Relaxed structures: Im-3m K(110) on Im-3 CoSb3(110)

6 cells of K(110) on 2 of CoSb3(110), with [1-1-1] along [001]; the film is strained by −1.8% and −1.8% in the plane and +1.0% along its normal. The learned potential PET-MAD placed the film on the substrate, for up to three pairs of terminations. DFT then relaxed up to 6 Å on each side of the interface, with the rest of the substrate held and the rest of the film rigid, and the same atoms of each slab alone.

The interface (Co32K24Sb96), relaxed in r2SCAN+rVV10:
152
Lattice="5.2073 7.3643 0 -10.4147 7.3643 0 0 0 51.2" pbc="T T F"
Co -6.56 7.431 6.711
Co 1.251 7.431 6.711
Sb -7.865 9.313 7.433
Sb -0.054 9.314 7.433
Sb -3.426 4.216 7.489
Sb -7.737 5.483 7.494
Sb 0.074 5.483 7.494
Sb -6.029 11.58 7.489
Sb -1.018 2.501 8.606
Sb -5.137 7.417 8.615
Sb 2.674 7.417 8.615
Sb -3.622 9.865 8.606
Sb -9.443 6.685 9.51
Sb -1.632 6.685 9.51
Co 1.281 1.845 9.6
Co -3.873 5.501 9.617
Co -1.322 9.21 9.6
Co -6.476 12.865 9.617
Sb -6.083 4.322 9.654
Sb 1.728 4.322 9.654
Sb -2.676 3.628 10.73
Sb -6.932 8.633 10.673
Sb 0.879 8.633 10.673
Sb -5.279 10.992 10.73
Sb -7.762 5.488 11.693
Sb 0.049 5.488 11.693
Sb 0.03 1.807 11.782
Sb -4.287 6.73 11.802
Sb 3.524 6.73 11.802
Sb -2.573 9.171 11.782
Co -1.302 3.682 12.816
Co -6.509 7.364 12.816
Co 1.302 7.364 12.816
Co -3.906 11.046 12.816
Sb -2.642 5.554 13.83
Sb -8.72 8.004 13.83
Sb -0.909 8.004 13.83
Sb -5.246 12.918 13.83
Sb -2.642 1.868 13.93
Sb -5.246 9.233 13.93
Sb 0.039 3.74 14.944
Sb -6.117 6.081 14.944
Sb 1.694 6.081 14.944
Sb -2.565 11.104 14.944
Co 1.302 1.841 16.005
Sb -4.298 3.039 15.958
Co -3.905 5.523 16.005
Co 3.906 5.523 16.005
Co -1.302 9.205 16.005
Sb -6.902 10.403 15.958
Sb -0.91 0.643 16.052
Sb -3.513 8.007 16.052
Sb -1.694 4.965 17.066
Sb -7.85 7.306 17.066
Sb -0.039 7.306 17.066
Sb -4.298 12.329 17.066
Sb -2.565 1.814 18.08
Sb -5.169 9.178 18.08
Sb 0.91 3.042 18.18
Sb -5.169 5.493 18.18
Sb 2.642 5.493 18.18
Sb -1.694 10.406 18.18
Co -1.302 3.682 19.194
Co -6.509 7.364 19.194
Co 1.302 7.364 19.194
Co -3.906 11.046 19.194
Sb -3.513 4.322 20.208
Sb -7.85 9.236 20.208
Sb -0.039 9.236 20.208
Sb -6.117 11.686 20.208
Sb -7.85 5.551 20.308
Sb -0.039 5.551 20.308
Sb -0.91 2.399 21.322
Sb -5.169 7.422 21.322
Sb 2.642 7.422 21.322
Sb -3.513 9.763 21.322
Sb -9.505 6.721 22.335
Sb -1.694 6.721 22.335
Co 1.302 1.841 22.383
Sb -6.117 4.325 22.43
Sb 1.694 4.325 22.43
Co -3.905 5.523 22.383
Co 3.906 5.523 22.383
Co -1.302 9.205 22.383
Sb -2.642 3.624 23.444
Sb -6.902 8.647 23.444
Sb 0.909 8.647 23.444
Sb -5.246 10.989 23.444
Sb -7.772 5.496 24.457
Sb 0.039 5.496 24.457
Sb 0.039 1.811 24.558
Sb -4.298 6.724 24.558
Sb 3.513 6.724 24.558
Sb -2.565 9.175 24.558
Co -1.302 3.682 25.571
Co -6.509 7.364 25.571
Co 1.302 7.364 25.571
Co -3.906 11.046 25.571
Sb -2.646 5.55 26.599
Sb -8.73 8.001 26.592
Sb -0.924 7.974 26.616
Sb -5.243 12.935 26.558
Sb 2.551 9.24 26.705
Sb -5.277 9.252 26.679
Sb -6.062 6.044 27.632
Sb -2.471 11.046 27.603
Sb 0.047 3.745 27.709
Sb 1.726 6.085 27.756
Sb 0.868 10.4 28.736
Sb -6.968 10.479 28.652
Co 1.301 1.854 28.775
Co -3.908 5.495 28.788
Sb -3.583 8.021 28.823
Co -1.337 9.189 28.81
Co -6.423 12.903 28.76
Sb 4.275 8.018 28.861
Sb -4.112 12.399 29.552
Sb -7.649 7.352 29.715
Sb -1.657 4.923 29.82
Sb 0.025 7.348 29.808
Sb -5.351 9.227 30.789
Sb 2.542 9.179 30.87
Sb -5.225 5.37 30.958
Sb 1.044 2.748 31.143
Sb -1.85 10.491 31.097
Sb -6.543 12.447 31.357
Co -4.266 11.21 31.611
Co -1.15 3.511 31.708
K -2.724 7.344 32.224
K 0.892 5.941 32.787
K -7.782 6.238 32.9
K -4.261 3.289 33.534
K 4.455 7.88 33.458
K -6.902 10.041 33.748
K -2.795 10.525 35.687
K -1.01 4.169 36.453
K -4.703 6.67 36.914
K 0.973 8.231 37.205
K -9.1 7.758 37.289
K -6.829 11.901 37.304
K -4.153 4.113 40.713
K 1.054 4.113 40.713
K -6.757 7.795 40.713
K -1.55 7.795 40.713
K 3.658 7.795 40.713
K -4.153 11.477 40.713
K -1.548 4.111 44.494
K -9.359 7.793 44.494
K -4.152 7.793 44.494
K 1.055 7.794 44.494
K -6.756 11.476 44.494
K -1.548 11.476 44.494

The strained slab of Im-3m K(110) alone (K24), relaxed in r2SCAN+rVV10:
24
Lattice="5.2073 7.3643 0 -10.4147 7.3643 0 0 0 25.6" pbc="T T F"
K 1.078 4.478 7.14
K -4.114 4.513 7.183
K -6.667 8.227 7.249
K -1.493 8.18 7.186
K 3.643 8.178 7.21
K -4.051 11.894 7.169
K -1.541 4.095 10.936
K -6.743 11.477 10.92
K -1.527 11.508 10.939
K -9.376 7.789 10.96
K -4.104 7.813 10.954
K 1.037 7.793 10.954
K -4.177 4.08 14.679
K 1.03 4.08 14.679
K -6.781 7.763 14.679
K -1.573 7.763 14.679
K 3.634 7.763 14.679
K -4.177 11.445 14.679
K -1.572 4.079 18.46
K -9.383 7.761 18.46
K -4.176 7.761 18.46
K 1.032 7.761 18.46
K -6.779 11.443 18.46
K -1.572 11.443 18.46

The interface (Co32K24Sb96), relaxed in r2SCAN+rVV10:
152
Lattice="5.2073 7.3643 0 -10.4147 7.3643 0 0 0 51.84" pbc="T T F"
Co -3.97 5.29 6.771
Co -6.573 12.654 6.771
Sb 1.929 3.842 6.912
Sb -0.675 11.207 6.912
Sb -6.895 8.654 7.609
Sb 0.916 8.654 7.609
Sb -2.613 3.575 7.703
Sb -5.217 10.94 7.703
Sb -0.001 1.815 8.642
Sb -4.342 6.766 8.641
Sb 3.469 6.766 8.641
Sb -2.604 9.18 8.642
Sb 0.364 5.242 8.832
Sb -2.24 12.606 8.832
Co -1.289 3.678 9.799
Co -6.525 7.354 9.751
Co 1.286 7.354 9.751
Co -3.893 11.042 9.799
Sb -2.658 5.577 10.726
Sb -8.759 8.014 10.707
Sb -0.948 8.014 10.707
Sb -5.261 12.942 10.726
Sb -5.23 9.214 10.844
Sb 2.581 9.214 10.844
Sb 0.037 3.739 11.906
Sb -6.12 6.09 11.896
Sb 1.691 6.09 11.896
Sb -2.566 11.104 11.906
Co 1.302 1.841 12.928
Sb -4.298 3.039 12.881
Co -3.905 5.523 12.928
Co 3.906 5.523 12.928
Co -1.302 9.205 12.928
Sb -6.902 10.403 12.881
Sb -0.91 0.643 12.976
Sb -3.513 8.007 12.976
Sb -1.694 4.965 13.989
Sb -7.85 7.306 13.989
Sb -0.039 7.306 13.989
Sb -4.298 12.329 13.989
Sb -2.565 1.814 15.003
Sb -5.169 9.178 15.003
Sb 0.91 3.042 15.104
Sb -5.169 5.493 15.104
Sb 2.642 5.493 15.104
Sb -1.694 10.406 15.104
Co -1.302 3.682 16.117
Co -6.509 7.364 16.117
Co 1.302 7.364 16.117
Co -3.906 11.046 16.117
Sb -3.513 4.322 17.131
Sb -7.85 9.236 17.131
Sb -0.039 9.236 17.131
Sb -6.117 11.686 17.131
Sb -7.85 5.551 17.231
Sb -0.039 5.551 17.231
Sb -0.91 2.399 18.245
Sb -5.169 7.422 18.245
Sb 2.642 7.422 18.245
Sb -3.513 9.763 18.245
Co 1.302 1.841 19.306
Co -3.905 5.523 19.306
Co 3.906 5.523 19.306
Sb -9.505 6.721 19.259
Sb -1.694 6.721 19.259
Co -1.302 9.205 19.306
Sb -6.117 4.325 19.353
Sb 1.694 4.325 19.353
Sb -2.642 3.624 20.367
Sb -6.902 8.647 20.367
Sb 0.909 8.647 20.367
Sb -5.246 10.989 20.367
Sb -7.772 5.496 21.381
Sb 0.039 5.496 21.381
Sb 0.039 1.811 21.481
Sb -4.298 6.724 21.481
Sb 3.513 6.724 21.481
Sb -2.565 9.175 21.481
Co -1.302 3.682 22.495
Co -6.509 7.364 22.495
Co 1.302 7.364 22.495
Co -3.906 11.046 22.495
Sb -2.642 5.554 23.509
Sb -8.72 8.004 23.509
Sb -0.909 8.004 23.509
Sb -5.246 12.918 23.509
Sb -2.642 1.868 23.609
Sb -5.246 9.233 23.609
Sb 0.039 3.74 24.623
Sb -6.117 6.081 24.623
Sb 1.694 6.081 24.623
Sb -2.565 11.104 24.623
Sb -4.298 3.039 25.637
Sb -6.902 10.403 25.637
Sb -0.91 0.643 25.731
Co 1.302 1.841 25.684
Co -3.905 5.523 25.684
Co 3.906 5.523 25.684
Sb -3.513 8.007 25.731
Co -1.302 9.205 25.684
Sb -1.681 4.995 26.695
Sb -7.886 7.287 26.75
Sb -0.002 7.316 26.706
Sb -4.291 12.277 26.736
Sb -2.548 1.853 27.717
Sb -5.234 9.142 27.755
Sb 0.888 3.074 27.876
Sb -5.204 5.532 27.884
Sb 2.694 5.481 27.895
Sb -1.655 10.412 27.868
Co -1.347 3.768 28.845
Co 1.378 7.384 28.797
Co -6.608 7.342 28.901
Co -3.9 10.951 28.851
Sb -3.55 4.266 29.835
Sb -0.491 5.975 29.837
Sb -0.08 9.072 29.891
Sb -6.03 11.661 29.886
Sb -7.959 9.198 29.954
Sb -2.865 12.963 30.036
Sb -3.432 9.334 30.772
Sb -0.999 2.619 31.047
Sb 2.561 7.556 30.994
Co -1.698 7.661 31.157
Sb -5.639 7.586 31.284
Sb -5.004 14.119 31.634
Co 1.012 1.664 31.859
Sb -3.239 5.989 32.124
K -0.781 11.273 32.391
K 0.374 5.378 33.09
K -6.296 10.856 33.098
K -7.77 7.043 34.066
K 3.489 8.467 34.116
K -2.982 8.66 34.238
K -3.213 4.705 35.827
K 1.016 2.775 37.319
K 0.113 7.65 37.555
K -6.096 13.235 37.571
K -2.021 11.788 37.669
K -5.194 8.468 37.85
K 0.509 4.809 41.244
K -3.831 6.036 41.244
K -8.17 7.263 41.244
K 3.112 8.491 41.244
K -1.227 9.718 41.244
K -5.567 10.946 41.244
K 1.375 2.355 45.025
K -2.965 3.582 45.025
K 3.979 6.037 45.025
K -0.361 7.264 45.025
K -4.7 8.492 45.025
K -2.097 12.174 45.025
